Relaxed structures from a DFT study of these cases:
- a single Ta adatom on Ru(0001)
- a 2-atom Ta cluster on Ru(0001)
- a 3-atom Ta cluster on Ru(0001)
- a 4-atom Ta cluster on Ru(0001)
- a 5-atom Ta cluster on Ru(0001)
- a 6-atom Ta cluster on Ru(0001)

They can include metastable forms and reference structures, such as a clean host or a free molecule. Learned potentials proposed many of the starting structures, and made any amorphous part.

A slab (Ru64Ta6), relaxed in PBEsol with the first 32 atoms held:
70
Lattice="10.7644 0 0 5.3822 9.3222 0 0 0 24.8492" pbc="T T F"
Ru 0 0 1.996
Ru 2.692 0 1.996
Ru 5.382 0 1.996
Ru 8.073 0 1.996
Ru 1.345 2.33 1.996
Ru 4.037 2.33 1.996
Ru 6.728 2.33 1.996
Ru 9.419 2.33 1.996
Ru 2.692 4.662 1.996
Ru 5.382 4.662 1.996
Ru 8.073 4.662 1.996
Ru 10.764 4.662 1.996
Ru 4.037 6.992 1.996
Ru 6.728 6.992 1.996
Ru 9.419 6.992 1.996
Ru 12.11 6.992 1.996
Ru 2.692 1.554 4.119
Ru 5.382 1.554 4.119
Ru 8.073 1.554 4.119
Ru 10.764 1.554 4.119
Ru 4.037 3.884 4.119
Ru 6.728 3.884 4.119
Ru 9.419 3.884 4.119
Ru 12.11 3.884 4.119
Ru 5.382 6.215 4.119
Ru 8.073 6.215 4.119
Ru 10.764 6.215 4.119
Ru 13.456 6.215 4.119
Ru 6.728 8.546 4.119
Ru 9.419 8.546 4.119
Ru 12.11 8.546 4.119
Ru 14.801 8.546 4.119
Ru 2.675 0.011 6.211
Ru 8.075 0 6.242
Ru 1.353 2.324 6.221
Ru 4.047 2.334 6.232
Ru 6.726 2.332 6.233
Ru 9.396 2.307 6.207
Ru 2.692 4.662 6.208
Ru 5.381 4.661 6.205
Ru 8.078 4.663 6.198
Ru 10.758 4.68 6.212
Ru 4.044 6.998 6.211
Ru 6.71 7 6.22
Ru 9.424 6.984 6.212
Ru 12.091 7.016 6.224
Ru 5.389 9.308 6.231
Ru 10.783 9.317 6.214
Ru 5.395 1.545 8.306
Ru 8.053 1.547 8.324
Ru 2.671 1.569 8.321
Ru 10.775 1.631 8.344
Ru 9.483 3.835 8.317
Ru 12.105 3.893 8.294
Ru 13.381 6.183 8.335
Ru 12.102 8.555 8.328
Ru 9.433 8.677 8.301
Ru 6.758 3.841 8.409
Ru 3.97 3.855 8.373
Ru 5.391 6.203 8.399
Ru 8.048 6.224 8.381
Ru 10.781 6.19 8.471
Ru 6.81 8.524 8.494
Ru 14.759 8.586 8.455
Ta 9.396 7.268 10.214
Ta 0.125 0.115 10.251
Ta 5.318 4.265 10.333
Ta 8.29 4.588 10.295
Ta 14.525 6.922 10.292
Ta 6.481 6.743 10.642

A slab (Ru64Ta6), relaxed in RPBE with the first 32 atoms held:
70
Lattice="10.9376 0 0 5.4688 9.4723 0 0 0 25.2491" pbc="T T F"
Ru 0 0 2.028
Ru 2.735 0 2.028
Ru 5.469 0 2.028
Ru 8.203 0 2.028
Ru 1.367 2.368 2.028
Ru 4.102 2.368 2.028
Ru 6.837 2.368 2.028
Ru 9.57 2.368 2.028
Ru 2.735 4.737 2.028
Ru 5.469 4.737 2.028
Ru 8.203 4.737 2.028
Ru 10.937 4.737 2.028
Ru 4.102 7.104 2.028
Ru 6.836 7.104 2.028
Ru 9.57 7.104 2.028
Ru 12.305 7.104 2.028
Ru 2.735 1.579 4.185
Ru 5.469 1.579 4.185
Ru 8.203 1.579 4.185
Ru 10.937 1.579 4.185
Ru 4.102 3.947 4.185
Ru 6.836 3.947 4.185
Ru 9.57 3.947 4.185
Ru 12.305 3.947 4.185
Ru 5.469 6.315 4.185
Ru 8.203 6.315 4.185
Ru 10.937 6.315 4.185
Ru 13.672 6.315 4.185
Ru 6.837 8.683 4.185
Ru 9.57 8.683 4.185
Ru 12.305 8.683 4.185
Ru 15.039 8.683 4.185
Ru 2.739 0.009 6.322
Ru 5.466 0.003 6.323
Ru 8.213 -0.001 6.312
Ru 9.585 2.345 6.309
Ru 1.367 2.366 6.333
Ru 4.102 2.383 6.333
Ru 6.822 2.361 6.324
Ru 2.729 4.723 6.3
Ru 5.457 4.726 6.291
Ru 8.198 4.772 6.309
Ru 10.948 4.751 6.321
Ru 4.114 7.108 6.276
Ru 6.855 7.112 6.32
Ru 12.297 7.114 6.292
Ru 16.391 9.471 6.315
Ru 9.576 7.095 6.373
Ru 2.732 1.618 8.425
Ru 5.472 1.595 8.424
Ru 8.195 1.582 8.415
Ru 10.936 1.58 8.437
Ru 6.893 3.907 8.447
Ru 6.875 8.738 8.442
Ru 9.561 8.721 8.425
Ru 9.472 3.879 8.45
Ru 8.21 6.34 8.528
Ru 5.519 6.365 8.469
Ru 13.651 6.367 8.451
Ru 12.281 8.737 8.455
Ru 4.119 3.929 8.626
Ru 12.256 3.89 8.575
Ru 10.942 6.444 8.597
Ru 15.031 8.695 8.704
Ta 10.602 4.791 10.317
Ta 5.674 4.861 10.477
Ta 13.661 4.872 10.513
Ta 5.63 7.806 10.54
Ta 13.562 7.762 10.561
Ta 4.21 6.383 12.243

A slab (Ru64Ta6), relaxed in PBEsol with the first 32 atoms held:
70
Lattice="10.7644 0 0 5.3822 9.3222 0 0 0 24.8492" pbc="T T F"
Ru 0 0 1.996
Ru 2.692 0 1.996
Ru 5.382 0 1.996
Ru 8.073 0 1.996
Ru 1.345 2.33 1.996
Ru 4.037 2.33 1.996
Ru 6.728 2.33 1.996
Ru 9.419 2.33 1.996
Ru 2.692 4.662 1.996
Ru 5.382 4.662 1.996
Ru 8.073 4.662 1.996
Ru 10.764 4.662 1.996
Ru 4.037 6.992 1.996
Ru 6.728 6.992 1.996
Ru 9.419 6.992 1.996
Ru 12.11 6.992 1.996
Ru 2.692 1.554 4.119
Ru 5.382 1.554 4.119
Ru 8.073 1.554 4.119
Ru 10.764 1.554 4.119
Ru 4.037 3.884 4.119
Ru 6.728 3.884 4.119
Ru 9.419 3.884 4.119
Ru 12.11 3.884 4.119
Ru 5.382 6.215 4.119
Ru 8.073 6.215 4.119
Ru 10.764 6.215 4.119
Ru 13.456 6.215 4.119
Ru 6.728 8.546 4.119
Ru 9.419 8.546 4.119
Ru 12.11 8.546 4.119
Ru 14.801 8.546 4.119
Ru 2.696 0.008 6.225
Ru 5.379 0.003 6.225
Ru 8.083 0.001 6.216
Ru 10.748 0 6.22
Ru 1.344 2.327 6.234
Ru 4.037 2.343 6.236
Ru 6.716 2.324 6.226
Ru 9.431 2.31 6.214
Ru 2.686 4.649 6.203
Ru 5.372 4.652 6.196
Ru 8.069 4.695 6.213
Ru 10.774 4.676 6.226
Ru 4.048 6.996 6.18
Ru 6.746 6.999 6.221
Ru 12.101 7 6.195
Ru 9.423 6.984 6.272
Ru 2.691 1.588 8.3
Ru 5.383 1.567 8.299
Ru 8.066 1.557 8.292
Ru 10.763 1.556 8.314
Ru 6.782 3.849 8.318
Ru 9.328 3.823 8.323
Ru 5.427 6.261 8.328
Ru 13.436 6.259 8.309
Ru 6.764 8.599 8.312
Ru 9.409 8.582 8.299
Ru 12.088 8.596 8.321
Ru 12.07 3.831 8.426
Ru 8.079 6.237 8.399
Ru 4.05 3.868 8.473
Ru 10.77 6.338 8.456
Ru 14.79 8.556 8.546
Ta 10.446 4.712 10.172
Ta 5.582 4.777 10.317
Ta 13.434 4.776 10.358
Ta 13.32 7.629 10.393
Ta 5.538 7.686 10.372
Ta 4.124 6.28 12.031
